Relaxed crystal structures

MgCoNi (Amm2), relaxed in r2SCAN:
{"group": "Amm2", "cell": {"a": 7.687, "b": 4.777, "c": 8.511}, "sites": [["Mg", "4c", 0.1888, 0, 0], ["Mg", "4c", 0.3156, 0, 0.3333], ["Co", "4c", 0.2465, 0, 0.6709], ["Co", "4d", 0, 0.2419, 0.2461], ["Ni", "2a", 0, 0, 0.491], ["Ni", "2b", 0.5, 0, 0.8375], ["Ni", "4e", 0.5, 0.2466, 0.0827]]}

Fe3CoAl4 (P4/mmm), relaxed in PBEsol:
{"group": "P4/mmm", "cell": {"a": 2.837, "c": 11.366}, "sites": [["Fe", "1a", 0, 0, 0], ["Fe", "2g", 0, 0, 0.25], ["Co", "1b", 0, 0, 0.5], ["Al", "2h", 0.5, 0.5, 0.1254], ["Al", "2h", 0.5, 0.5, 0.3748]]}

Mn3Co4Ga (R-3m), relaxed in r2SCAN:
{"group": "R-3m", "cell": {"a": 4.052, "c": 19.835}, "sites": [["Ga", "3a", 0, 0, 0], ["Mn", "3b", 0, 0, 0.5], ["Mn", "6c", 0, 0, 0.2479], ["Co", "6c", 0, 0, 0.1247], ["Co", "6c", 0, 0, 0.3741]]}
